Relaxed surfaces of PdHf4Ba5O14 (P4/m)

Miller indices refer to the conventional cell with roughly a = 9.3 Å, c = 4.1 Å. A slab's termination, or an adsorbate's site, needn't be the most stable one. Unless it was free, the lattice is the bulk crystal's, which may come from another functional.

A (120) slab (15 Ba, 12 Hf, 42 O and 3 Pd atoms), relaxed in r2SCAN+rVV10 with the first 24 atoms held:
72
Lattice="4.1447 0 0 0 20.6587 0 0 0 26.2023" pbc="T T F"
Hf 0 0.005 12.032
O 2.072 0.002 12.04
O 0 2.089 12.061
Hf 0 4.163 12.068
O 2.072 4.154 12.064
O 0 6.24 12.069
Pd 0 8.263 12.063
O 0 10.287 12.056
Hf 0 12.364 12.057
O 2.072 12.373 12.061
O 0 14.438 12.065
Hf 0 16.521 12.093
O 2.072 16.525 12.085
O 0 18.593 12.063
Ba 2.072 2.066 14.128
Ba 2.072 6.221 14.113
O 0 8.27 14.086
Ba 2.072 10.314 14.105
O 0 12.395 14.128
Ba 2.072 18.57 14.144
O 0 20.657 14.106
O 0 4.134 14.151
Ba 2.072 14.477 14.152
O 0 16.52 14.171
O 2.072 12.398 7.944
Pd 0 0.003 8.029
O 0 2.023 8.018
Hf 0 4.101 8.008
O 2.072 4.102 7.953
O 0 6.168 7.974
O 2.072 8.247 8.004
O 0 10.324 7.97
Hf 0 12.399 7.995
O 0 14.492 7.964
Hf 0 16.566 8.024
O 2.072 16.568 7.959
O 0 18.639 8.03
Hf 0 8.249 8.073
Ba 2.072 2.037 9.874
Ba 2.072 6.189 9.92
Ba 2.072 10.317 9.913
Ba 2.072 14.47 9.897
Ba 2.072 18.634 9.883
O 0 0.006 9.966
O 0 4.137 9.973
O 0 8.254 10.027
O 0 12.396 9.957
O 0 16.523 9.993
O 0 2.036 16.24
O 2.072 4.127 16.241
O 0 6.201 16.234
Hf 0 8.278 16.221
O 2.072 8.278 16.195
O 0 10.358 16.219
O 2.072 12.428 16.22
O 0 14.51 16.238
Pd 0 16.525 16.221
O 0 18.54 16.225
Hf 0 20.62 16.247
O 2.072 20.617 16.214
Hf 0 4.124 16.268
Hf 0 12.43 16.25
Ba 2.072 14.52 18.115
Ba 2.072 18.53 18.109
Ba 2.072 2.035 18.181
Ba 2.072 6.205 18.166
Ba 2.072 10.36 18.163
O 0 16.527 18.24
O 0 4.127 18.305
O 0 8.279 18.252
O 0 12.397 18.289
O 0 20.638 18.281

A (110) slab (20 Ba, 16 Hf, 56 O and 4 Pd atoms), relaxed in r2SCAN+rVV10:
96
Lattice="8.2894 0 0 0 13.0657 0 0 0 28.8657" pbc="T T F"
Ba 2.099 6.806 8.084
Pd 0.008 0.212 8.152
O 0.207 2.033 8.482
O 0.26 8.65 8.637
O 3.924 8.704 8.698
O 4.087 2.032 8.796
O 2.057 4.202 8.784
Ba 6.086 10.266 9.166
Hf 4.146 3.89 9.274
O 6.249 3.93 9.297
Hf 0.027 3.956 9.297
Ba 2.118 10.437 9.324
O 0.078 5.913 9.749
O 4.033 5.946 9.743
O 8.094 12.157 9.659
O 4.295 12.158 9.864
Ba 6.036 1.216 10.316
Ba 2.224 1.266 10.382
Hf 8.261 7.876 10.442
Hf 4.159 7.83 10.497
O 6.21 7.974 10.557
O 2.061 7.818 10.679
O 0.247 3.353 11.105
O 3.946 3.435 11.179
O 0.02 9.829 11.209
O 4.1 9.746 11.373
O 2.053 11.832 11.717
Ba 6.211 5.307 11.827
Hf 4.155 11.743 11.8
Ba 2.075 5.347 11.926
Hf 8.277 11.757 11.867
O 6.226 11.695 11.979
O 8.26 0.708 12.291
O 4.165 0.72 12.376
O 4.213 7.096 12.519
O 8.211 7.146 12.479
O 6.211 2.717 12.902
Hf 8.28 2.621 13.102
Hf 4.148 2.656 13.125
Ba 2.089 9.073 13.143
Ba 6.193 9.072 13.14
O 2.075 2.587 13.209
O 4.15 4.594 13.85
O 8.277 4.598 13.783
O 0.133 11.178 13.811
O 4.006 11.199 13.887
Ba 2.07 0.022 14.426
Pd 8.287 6.542 14.404
Ba 6.214 13.043 14.44
Pd 4.142 6.523 14.462
O 8.151 1.867 14.979
O 0.005 8.472 15.016
O 4.278 1.887 15.055
O 4.132 8.468 15.083
Ba 2.049 3.994 15.726
Ba 6.234 3.993 15.722
Hf 0.003 10.409 15.741
O 6.22 10.479 15.657
Hf 4.135 10.445 15.764
O 2.067 10.349 15.964
O 0.069 5.97 16.347
O 4.066 5.92 16.386
O 0.02 12.346 16.489
O 4.115 12.357 16.575
O 2.081 1.371 16.887
Ba 6.22 7.719 16.94
Hf 4.132 1.309 16.999
Ba 2.067 7.758 17.039
O 6.198 1.234 17.149
Hf 0.01 1.322 17.066
O 8.245 3.32 17.493
O 4.164 3.236 17.656
O 8.091 9.631 17.687
O 4.391 9.713 17.76
O 6.206 5.248 18.187
O 2.066 5.092 18.309
Hf 0.015 5.236 18.369
Hf 4.116 5.19 18.423
Ba 1.891 11.85 18.55
Ba 6.369 11.8 18.483
O 0.15 0.908 19.001
O 8.178 7.119 19.123
O 4.223 7.153 19.117
O 3.949 0.909 19.207
Ba 6.262 2.628 19.541
O 2.104 9.135 19.569
Hf 4.172 9.11 19.568
Hf 0.002 9.176 19.591
Ba 1.941 2.8 19.7
O 6.202 8.863 20.081
O 8.232 11.033 20.069
O 4.405 4.416 20.228
O 8.069 4.362 20.167
O 4.352 11.032 20.383
Pd 4.153 12.853 20.714
Ba 6.243 6.26 20.782

A (001) slab (15 Ba, 12 Hf, 42 O and 3 Pd atoms), relaxed in r2SCAN+rVV10 with the first 24 atoms held:
72
Lattice="9.2389 0 0 0 9.2389 0 0 0 26.1618" pbc="T T F"
Pd 0 0 12.045
O 4.619 0 12.045
O 7.432 0.911 12.045
O 0.911 1.807 12.045
Hf 5.573 1.839 12.045
O 3.715 2.76 12.045
Hf 1.839 3.666 12.045
O 6.479 3.715 12.045
O 0 4.619 12.045
O 2.76 5.524 12.045
Hf 7.4 5.573 12.045
O 5.524 6.479 12.045
Hf 3.666 7.4 12.045
O 8.328 7.432 12.045
O 1.807 8.328 12.045
Ba 2.747 0.91 14.117
O 5.564 1.839 14.117
Ba 8.329 2.747 14.117
O 1.839 3.675 14.117
Ba 4.619 4.619 14.117
O 7.399 5.564 14.117
Ba 0.91 6.491 14.117
O 3.675 7.399 14.117
Ba 6.491 8.329 14.117
O 4.619 0 7.943
O 0 4.619 7.943
Pd 0 0 8.028
Hf 5.575 1.837 7.995
O 3.708 2.762 7.951
Hf 1.837 3.664 7.995
O 6.477 3.708 7.951
O 2.762 5.531 7.951
Hf 7.402 5.575 7.995
O 5.531 6.477 7.951
Hf 3.664 7.402 7.995
O 7.407 0.919 8.088
O 0.919 1.832 8.088
O 8.32 7.407 8.088
O 1.832 8.32 8.088
Ba 2.726 0.905 9.842
Ba 8.334 2.726 9.842
Ba 4.619 4.619 9.842
Ba 0.905 6.512 9.842
Ba 6.512 8.334 9.842
O 5.526 1.86 9.976
O 1.86 3.713 9.976
O 7.379 5.526 9.976
O 3.713 7.379 9.976
O 4.619 0 16.215
Hf 5.594 1.843 16.202
O 3.717 2.757 16.232
Hf 1.843 3.645 16.202
O 6.482 3.717 16.232
O 0 4.619 16.215
O 2.757 5.522 16.232
Hf 7.396 5.594 16.202
O 5.522 6.482 16.232
Hf 3.645 7.396 16.202
Pd 0 0 16.319
O 7.441 0.914 16.309
O 0.914 1.798 16.309
O 8.325 7.441 16.309
O 1.798 8.325 16.309
Ba 2.912 0.968 18.122
Ba 8.271 2.912 18.122
Ba 0.968 6.327 18.122
Ba 6.327 8.271 18.122
Ba 4.619 4.619 18.154
O 5.489 1.829 18.274
O 1.829 3.75 18.274
O 7.41 5.489 18.274
O 3.75 7.41 18.274

A (100) slab (20 Ba, 16 Hf, 56 O and 4 Pd atoms), relaxed in r2SCAN+rVV10 with the first 54 atoms held:
96
Lattice="8.2894 0 0 0 9.2389 0 0 0 34.2787" pbc="T T F"
Hf 0 1.839 12.477
O 2.072 1.839 12.486
Hf 4.145 1.839 12.477
O 6.217 1.839 12.486
O 0 6.479 12.526
O 4.145 6.479 12.526
O 0 0 13.431
O 4.145 0 13.431
Ba 2.072 4.619 13.431
Ba 6.217 4.619 13.431
O 0 2.76 14.335
O 4.145 2.76 14.335
Hf 0 7.4 14.384
O 2.072 7.399 14.375
Hf 4.145 7.4 14.384
O 6.217 7.399 14.375
Ba 2.072 0.91 15.303
Ba 6.217 0.91 15.303
O 0 5.524 15.29
O 4.145 5.524 15.29
Hf 0 3.666 16.211
O 2.072 3.675 16.211
Hf 4.145 3.666 16.211
O 6.217 3.675 16.211
O 0 8.328 16.243
O 4.145 8.328 16.243
O 0 1.807 17.139
O 4.145 1.807 17.139
Ba 2.072 6.491 17.14
Ba 6.217 6.491 17.14
Pd 0 0 18.05
Pd 4.145 0 18.05
O 0 4.619 18.05
O 4.145 4.619 18.05
Ba 2.072 2.747 18.96
Ba 6.217 2.747 18.96
O 0 7.432 18.961
O 4.145 7.432 18.961
O 0 0.911 19.857
O 4.145 0.911 19.857
Hf 0 5.573 19.889
O 2.072 5.564 19.889
Hf 4.145 5.573 19.889
O 6.217 5.564 19.889
O 0 3.715 20.81
O 4.145 3.715 20.81
Ba 2.072 8.329 20.797
Ba 6.217 8.329 20.797
Hf 0 1.839 21.715
O 2.072 1.839 21.725
Hf 4.145 1.839 21.715
O 6.217 1.839 21.725
O 0 6.479 21.765
O 4.145 6.479 21.765
Ba 2.007 6.131 8.015
O 8.128 1.64 8.093
O 0.234 4.604 8.835
O 3.848 4.448 8.876
Pd 8.254 9.224 8.932
Pd 4.26 9.049 9.177
Ba 6.321 2.958 9.441
O 3.903 7.216 9.453
Ba 1.925 2.722 9.636
O 0.191 7.387 9.703
O 4.189 1.235 10.438
Hf 4.134 5.432 10.601
Hf 8.265 5.531 10.582
O 0.032 0.769 10.706
O 6.202 5.531 10.678
O 2.061 5.552 10.793
O 8.262 3.653 11.513
Ba 2.027 8.204 11.624
Ba 6.299 8.235 11.623
O 4.152 3.71 11.658
O 8.257 0.018 22.604
Ba 2.102 4.704 22.601
Ba 6.187 4.719 22.595
O 4.187 0.04 22.727
O 6.239 7.335 23.528
O 8.205 2.786 23.645
O 4.18 2.881 23.573
Hf 0.033 7.532 23.645
O 2.086 7.462 23.557
Hf 4.132 7.387 23.674
O 8.28 5.575 24.524
Ba 6.112 0.883 24.601
O 4.303 5.529 24.627
Ba 2.288 0.581 25.15
Hf 0.018 3.831 25.252
Hf 4.085 3.583 25.399
O 4.373 8.268 25.446
O 8.08 8.444 25.416
O 1.999 3.567 25.637
O 6.374 3.839 25.825
O 4.273 1.879 26.224
Ba 6.198 6.707 26.188

A (001) slab (30 Ba, 24 Hf, 84 O and 6 Pd atoms), relaxed in r2SCAN+rVV10:
144
Lattice="9.2389 0 0 0 18.4777 0 0 0 28.2341" pbc="T T F"
O 5.53 11.347 7.92
O 1.86 12.962 7.913
O 7.379 14.754 7.913
O 3.709 16.37 7.92
Ba 4.619 13.858 8.031
Ba 2.836 10.29 8.135
Ba 8.231 12.075 8.094
Ba 1.008 15.642 8.094
Ba 6.403 17.426 8.135
O 4.698 0.025 9.814
O 4.541 9.214 9.814
O 7.325 0.863 9.877
O 1.914 8.376 9.877
O 0.925 11.036 9.866
Hf 5.615 10.978 9.869
Hf 3.624 16.739 9.869
O 8.314 16.68 9.866
Pd 9.206 0.038 9.968
O 3.688 2.754 10.016
O 6.477 3.726 9.99
O 0 4.619 9.975
O 2.762 5.513 9.99
O 5.551 6.485 10.016
Pd 0.032 9.201 9.968
O 3.705 11.978 10.004
Hf 1.853 12.915 9.952
O 0 13.858 9.977
Hf 7.386 14.802 9.952
O 5.534 15.739 10.004
Hf 5.546 1.933 10.095
Hf 1.813 3.659 10.088
Hf 7.426 5.58 10.088
Hf 3.693 7.306 10.095
O 7.496 10.208 10.056
O 6.497 12.941 10.054
O 2.742 14.775 10.054
O 1.743 17.509 10.056
O 0.894 1.835 10.172
O 8.345 7.404 10.172
Ba 2.703 0.894 11.994
O 5.566 1.832 12.038
Ba 8.332 2.721 11.991
O 1.854 3.741 12.037
Ba 4.619 4.619 12.046
O 7.385 5.498 12.037
Ba 0.907 6.518 11.991
O 3.673 7.407 12.038
Ba 6.535 8.344 11.994
O 5.511 11.024 12.028
Ba 4.619 13.858 12.011
O 3.728 16.693 12.028
Ba 2.749 10.15 12.059
Ba 8.321 11.972 12.062
O 1.799 12.857 12.059
O 7.44 14.86 12.059
Ba 0.918 15.745 12.062
Ba 6.49 17.566 12.059
Pd 0 0 14.117
O 4.619 0 14.117
O 7.428 0.917 14.114
O 0.92 1.806 14.062
O 3.712 2.763 14.091
Hf 1.834 3.668 14.141
O 0 4.619 14.085
Hf 7.404 5.571 14.141
O 5.527 6.476 14.091
O 8.319 7.433 14.062
O 1.811 8.322 14.114
Pd 0 9.239 14.117
O 4.619 9.239 14.117
O 7.428 10.156 14.12
Hf 5.563 11.073 14.051
O 3.712 12.002 14.143
Hf 1.834 12.907 14.093
O 6.471 12.951 14.072
O 0 13.858 14.149
O 2.768 14.766 14.072
Hf 7.404 14.81 14.093
O 5.527 15.715 14.143
Hf 3.676 16.644 14.051
O 1.811 17.56 14.12
Hf 5.563 1.834 14.183
O 6.471 3.712 14.162
O 2.768 5.527 14.162
Hf 3.676 7.405 14.183
O 0.92 11.044 14.172
O 8.319 16.672 14.172
Ba 2.749 0.911 16.175
O 5.511 1.785 16.206
Ba 8.321 2.733 16.172
O 1.799 3.618 16.175
Ba 4.619 4.619 16.224
O 7.44 5.621 16.175
Ba 0.918 6.506 16.172
O 3.728 7.454 16.206
Ba 6.49 8.327 16.175
Ba 2.703 10.133 16.24
O 5.566 11.071 16.196
Ba 8.332 11.96 16.243
O 1.854 12.98 16.197
Ba 4.619 13.858 16.188
O 7.385 14.737 16.197
Ba 0.907 15.757 16.243
O 3.673 16.645 16.196
Ba 6.535 17.583 16.24
O 0.894 11.074 18.062
Hf 5.546 11.172 18.139
Hf 1.813 12.898 18.146
Hf 7.426 14.819 18.146
Hf 3.693 16.544 18.139
O 8.345 16.642 18.062
O 7.496 0.969 18.178
O 3.705 2.739 18.23
O 6.497 3.702 18.18
O 2.742 5.536 18.18
O 5.534 6.5 18.23
O 1.743 8.27 18.178
O 3.688 11.993 18.218
O 6.477 12.965 18.245
O 2.762 14.752 18.245
O 5.551 15.724 18.218
Hf 1.853 3.676 18.282
O 0 4.619 18.257
Hf 7.386 5.563 18.282
Pd 9.206 9.277 18.266
O 0 13.858 18.259
Pd 0.032 18.44 18.266
Hf 5.615 1.739 18.365
O 0.925 1.798 18.368
O 8.314 7.441 18.368
Hf 3.624 7.5 18.365
O 4.698 9.264 18.42
O 7.325 10.102 18.357
O 1.914 17.615 18.357
O 4.541 18.453 18.42
Ba 2.836 1.052 20.099
Ba 8.231 2.836 20.14
Ba 1.008 6.403 20.14
Ba 6.403 8.187 20.099
Ba 4.619 4.619 20.203
O 5.53 2.108 20.314
O 1.86 3.723 20.321
O 7.379 5.515 20.321
O 3.709 7.131 20.314

A (130) slab (40 Ba, 32 Hf, 112 O and 8 Pd atoms), relaxed in r2SCAN+rVV10:
192
Lattice="8.2894 0 0 0 29.2158 0 0 0 27.4863" pbc="T T F"
O 0 24.388 7.937
O 2.166 8.251 8.072
O 6.124 8.251 8.072
O 0 10.113 8.142
Hf 0 8.194 8.281
Ba 1.908 22.741 8.279
Ba 6.382 22.741 8.279
Hf 4.145 7.901 8.368
O 0 6.054 8.455
O 4.145 20.489 8.494
O 0 20.829 8.477
O 4.145 6.025 8.676
O 2.085 4.019 8.794
O 6.205 4.019 8.794
Hf 4.145 3.917 8.907
Hf 0 4.061 8.864
Ba 2.112 18.664 8.914
Ba 6.177 18.664 8.914
O 4.145 1.929 9.147
O 4.145 16.807 9.13
O 0 2.009 9.209
O 0 16.586 9.167
Pd 0 0.034 9.468
Ba 2.041 14.619 9.49
Ba 6.248 14.619 9.49
Pd 4.145 29.195 9.506
O 4.145 12.578 9.597
Ba 1.944 10.682 9.728
Ba 6.346 10.682 9.728
O 0 12.859 9.665
Hf 0 25.229 9.706
O 0 27.257 9.68
O 4.145 23.121 9.841
O 4.145 27.213 9.813
O 2.107 25.047 9.884
O 6.182 25.047 9.884
Hf 4.145 25.224 10.061
O 0 8.267 10.243
O 4.145 8.585 10.168
O 0 23.102 10.349
Hf 4.145 21.044 10.424
Ba 2.008 6.364 10.532
Ba 6.281 6.364 10.532
Hf 0 21.026 10.506
O 2.076 21.057 10.525
O 6.213 21.057 10.525
O 4.145 4.234 10.821
O 0 4.418 10.795
O 0 18.989 10.8
O 4.145 19.037 10.967
Ba 2.057 2.275 11.065
Ba 6.233 2.275 11.065
Hf 0 16.934 11.156
Hf 4.145 16.93 11.151
O 2.074 16.979 11.187
O 6.216 16.979 11.187
O 4.145 14.888 11.345
O 0 0.238 11.403
O 4.145 0.312 11.414
Hf 4.145 12.787 11.62
O 0 14.928 11.582
Ba 2.021 27.476 11.623
Ba 6.268 27.476 11.623
Hf 0 12.842 11.693
O 2.072 12.875 11.686
O 6.217 12.875 11.686
O 0 10.739 11.804
O 4.145 10.767 12.028
O 4.145 25.283 12.005
O 0 25.484 11.963
Pd 0 8.747 12.237
Pd 4.145 8.76 12.222
Ba 1.995 23.377 12.254
Ba 6.294 23.377 12.254
O 4.145 6.727 12.429
O 4.145 21.505 12.529
O 0 6.74 12.642
O 0 21.256 12.613
O 2.069 4.676 12.814
O 6.22 4.676 12.814
Hf 0 4.667 12.933
Hf 4.145 4.702 12.874
Ba 2.075 19.236 12.932
Ba 6.214 19.236 12.932
O 0 2.616 13.063
O 4.145 2.645 13.228
O 4.145 17.165 13.279
O 0 17.347 13.267
Hf 0 0.587 13.438
O 2.066 0.573 13.469
Hf 4.145 0.577 13.512
O 6.223 0.573 13.469
Ba 2.073 15.189 13.528
Ba 6.216 15.189 13.528
O 4.145 13.233 13.709
O 4.145 27.729 13.689
O 0 13.062 13.777
O 0 27.781 13.797
Ba 2.071 11.105 13.958
Ba 6.218 11.105 13.958
Hf 0 25.717 13.975
O 2.079 25.721 14.018
Hf 4.145 25.707 14.048
O 6.211 25.721 14.018
O 4.145 8.948 14.22
O 0 9.129 14.208
O 0 23.649 14.258
O 4.145 23.678 14.424
Ba 2.069 7.058 14.555
Ba 6.22 7.058 14.555
Hf 0 21.592 14.613
Hf 4.145 21.627 14.554
O 2.075 21.618 14.672
O 6.214 21.618 14.672
O 4.145 19.554 14.844
O 4.145 5.039 14.873
O 0 4.789 14.957
O 0 19.568 15.058
Ba 2.149 2.918 15.233
Ba 6.14 2.918 15.233
Pd 4.145 17.547 15.249
Pd 0 17.534 15.264
O 4.145 0.81 15.523
O 0 1.011 15.482
O 0 15.527 15.458
O 4.145 15.556 15.682
O 2.073 13.419 15.8
O 6.217 13.419 15.8
Hf 4.145 13.453 15.793
O 4.145 11.367 15.904
Hf 0 13.508 15.867
Ba 2.124 28.034 15.863
Ba 6.166 28.034 15.863
O 0 11.406 16.142
O 0 25.982 16.072
O 4.145 26.057 16.084
O 2.071 9.315 16.299
O 6.218 9.315 16.299
Hf 0 9.364 16.335
Hf 4.145 9.36 16.33
Ba 2.088 24.019 16.421
Ba 6.201 24.019 16.421
O 0 7.258 16.519
O 4.145 7.305 16.686
O 4.145 21.876 16.691
O 0 22.061 16.665
O 2.069 5.238 16.962
O 6.221 5.238 16.962
Hf 4.145 5.269 16.981
Ba 2.136 19.93 16.954
Ba 6.153 19.93 16.954
O 4.145 3.192 17.137
Hf 0 5.25 17.063
O 4.145 18.027 17.244
O 0 17.71 17.318
Hf 0 1.07 17.426
O 2.037 1.247 17.603
O 6.252 1.247 17.603
O 0 3.173 17.646
O 0 28.297 17.673
Hf 4.145 1.065 17.781
O 4.145 13.435 17.821
Ba 2.201 15.612 17.759
Ba 6.088 15.612 17.759
O 4.145 28.253 17.806
O 0 13.717 17.889
Ba 2.103 11.675 17.997
Ba 6.186 11.675 17.997
Pd 0 26.315 17.98
Pd 4.145 26.26 18.018
O 4.145 9.708 18.319
O 4.145 24.285 18.277
O 0 24.365 18.339
O 0 9.487 18.357
Ba 2.032 7.631 18.572
Ba 6.257 7.631 18.572
Hf 4.145 22.233 18.623
Hf 0 22.377 18.58
O 2.06 22.275 18.692
O 6.229 22.275 18.692
O 0 20.269 18.811
O 4.145 5.465 19.009
O 0 5.805 18.992
O 4.145 20.24 19.032
Hf 0 18.393 19.118
Ba 2.237 3.553 19.207
Ba 6.052 3.553 19.207
Hf 4.145 18.1 19.205
O 4.145 16.181 19.345
O 1.979 18.043 19.414
O 6.311 18.043 19.414
O 4.145 1.906 19.549
